Relaxed surfaces of Na3P3SnGe2 (Cm)

Miller indices refer to the conventional cell with roughly a = 6.5 Å, b = 11.2 Å, c = 6.1 Å, beta = 110.6°. A slab's termination, or an adsorbate's site, needn't be the most stable one. Unless it was free, the lattice is the bulk crystal's, which may come from another functional.

A (001) slab (12 Ge, 18 Na, 18 P and 6 Sn atoms), relaxed in r2SCAN with the first 24 atoms held:
54
Lattice="6.4387 0 0 0.0018 11.1533 0 0 0 32.3023" pbc="T T F"
Na 2.189 0.012 13.235
Na 5.355 1.902 13.235
Na 2.1 3.637 13.242
Na 5.409 5.589 13.235
Na 2.137 7.478 13.235
Na 5.32 9.213 13.242
P 3.332 1.836 15.345
P 6.363 3.803 15.345
P 3.146 5.448 15.332
P 0.113 7.412 15.345
P 3.145 9.38 15.345
P 6.366 11.025 15.332
Ge 4.275 3.7 16.539
Ge 1.068 5.552 16.539
Ge 1.056 9.277 16.539
Ge 4.288 11.128 16.539
Sn 1.059 1.833 16.581
Sn 4.279 7.41 16.581
Na 3.254 1.857 19.06
Na 6.421 3.747 19.06
Na 3.165 5.482 19.067
Na 0.036 7.434 19.06
Na 3.202 9.323 19.06
Na 6.386 11.058 19.067
Na 0.985 9.594 7.84
Na 4.241 3.593 7.883
Na 1.149 5.618 7.901
P 5.288 9.159 9.548
P 2.299 0.036 9.599
P 5.338 1.898 9.636
P 2.056 3.6 9.612
P 5.45 5.542 9.6
P 2.065 7.581 9.585
Ge 3.237 1.861 10.795
Ge 6.413 3.688 10.796
Sn 3.182 5.6 10.818
Ge 6.404 7.435 10.76
Ge 3.242 9.324 10.761
Sn 0.023 11.086 10.842
P 1.016 1.725 21.14
P 4.25 0.072 21.185
P 4.372 3.688 21.227
P 0.993 5.609 21.201
P 4.231 7.361 21.172
P 1.166 9.271 21.186
Ge 5.304 5.569 22.321
Ge 2.117 7.417 22.295
Ge 5.365 1.828 22.382
Ge 2.173 11.108 22.361
Sn 2.131 3.626 22.472
Sn 5.395 9.332 22.516
Na 0.891 5.693 24.38
Na 4.096 7.385 24.417
Na 0.873 1.388 24.466

A (010) slab (6 Ge, 9 Na, 9 P and 3 Sn atoms), relaxed in r2SCAN:
27
Lattice="6.2023 0 0 -2.212 6.0478 0 0 0 29.9058" pbc="T T F"
Na -0.23 0.886 7.417
P 0.206 5.785 7.378
Ge 1.974 4.592 8.122
Na -1.406 4.142 9.234
P 1.11 2.739 9.308
Sn 3.158 1.165 9.407
Na 5.762 0.866 11.236
Ge 1.849 4.094 11.246
P 0.037 5.676 11.33
P 1.125 2.587 12.994
Na 4.618 3.893 13.02
Ge 2.974 1.043 13.124
Na 5.66 0.988 14.953
Sn 1.892 4.107 14.953
P -0.078 5.784 14.953
Ge 2.974 1.043 16.782
P 1.125 2.587 16.912
Na 4.618 3.893 16.886
P 0.037 5.676 18.576
Na 5.762 0.866 18.669
Ge 1.849 4.094 18.66
Sn 3.158 1.165 20.498
P 1.11 2.739 20.598
Na -1.406 4.142 20.672
Ge 1.974 4.592 21.783
Na -0.23 0.886 22.489
P 0.206 5.785 22.528

A (001) slab (6 Ge, 9 Na, 9 P and 3 Sn atoms), relaxed in r2SCAN with the first 9 atoms held:
27
Lattice="6.4387 0 0 3.2184 5.5766 0 0 0 29.8162" pbc="T T F"
Na 4.25 0.012 13.235
Na 7.522 1.902 13.235
Na 4.339 3.637 13.242
P 3.107 1.836 15.345
P 6.514 3.803 15.345
P 3.293 5.448 15.332
Ge 2.164 3.7 16.539
Ge 5.371 5.552 16.539
Sn 5.38 1.833 16.581
Na 5.39 1.815 7.45
Na 2.17 3.748 7.448
Na 5.326 5.57 7.448
P 1.134 1.948 9.451
P 4.35 3.616 9.45
P 7.403 5.568 9.451
Ge 3.226 1.852 10.643
Ge 6.44 3.708 10.643
Sn 3.221 5.572 10.723
Na 3.173 1.854 19.103
Na 6.465 3.755 19.103
Na 3.249 5.523 19.109
P 2.154 0.005 21.085
P 5.372 1.848 21.063
P 8.576 3.714 21.085
Ge 4.298 0.004 22.094
Ge 7.505 1.856 22.094
Sn 4.298 3.707 22.627

A (111) slab (6 Ge, 9 Na, 9 P and 3 Sn atoms), relaxed in r2SCAN with the first 12 atoms held:
27
Lattice="6.4387 0 0 -2.1531 9.4345 0 0 0 25.4713" pbc="T T F"
Na 2.097 5.867 10.853
Ge 0.011 0.926 11.175
P 0.954 3.129 11.387
Na -1.033 7.398 12.064
Sn 3.227 2.368 12.361
P 4.36 4.683 12.59
Na 2.151 8.767 13.129
Ge -0.001 3.856 13.475
P 1.143 5.968 13.616
Na 1.032 0.819 14.296
Ge 3.231 5.313 14.618
P 4.174 7.516 14.83
Na 5.133 0.389 7.674
P 1.943 7.37 8.507
Sn 4.435 7.11 8.592
Na 2.069 2.629 8.87
P 1.113 0.03 9.201
Na 5.32 4.343 9.908
P 4.37 1.568 10.12
Ge 1.074 8.837 10.159
Na 4.462 2.611 15.672
Sn -0.027 6.708 15.882
P 1.122 9.029 15.948
Ge 3.276 8.5 16.84
Na 1.21 3.985 16.853
P 0.032 1.176 17.09
Ge 2.265 1.251 17.202

A (021) slab (6 Ge, 9 Na, 9 P and 3 Sn atoms), relaxed in r2SCAN with the first 12 atoms held:
27
Lattice="6.4397 0 0 -1.0894 8.0635 0 0 0 26.5546" pbc="T T F"
Sn 0.014 5.339 11.089
Na 5.335 2.242 11.438
P 5.314 7.592 11.655
Ge 3.228 6.65 12.397
P 3.184 0.664 12.841
Na 2.24 3.543 12.808
Ge 0.008 7.945 13.75
Na 5.335 4.855 14.167
P 0.148 2.033 14.253
Sn 4.323 1.131 15.117
Na 2.115 6.098 15.466
P 3.184 3.384 15.683
Na 1.37 5.357 7.607
P 2.129 2.725 8.208
Ge -0.123 2.594 8.27
P 5.318 4.714 8.8
Na 4.444 7.638 8.864
Ge 3.269 4.026 9.856
Na 2.172 0.796 10.221
P 2.292 6.208 10.174
Ge 1.113 2.382 16.462
Na -0.854 7.336 16.974
P 0.041 4.468 17.116
Ge 4.195 4.061 17.759
P 3.264 6.204 18.095
Na 3.503 1.017 18.301
Sn 1.747 4.486 19.245
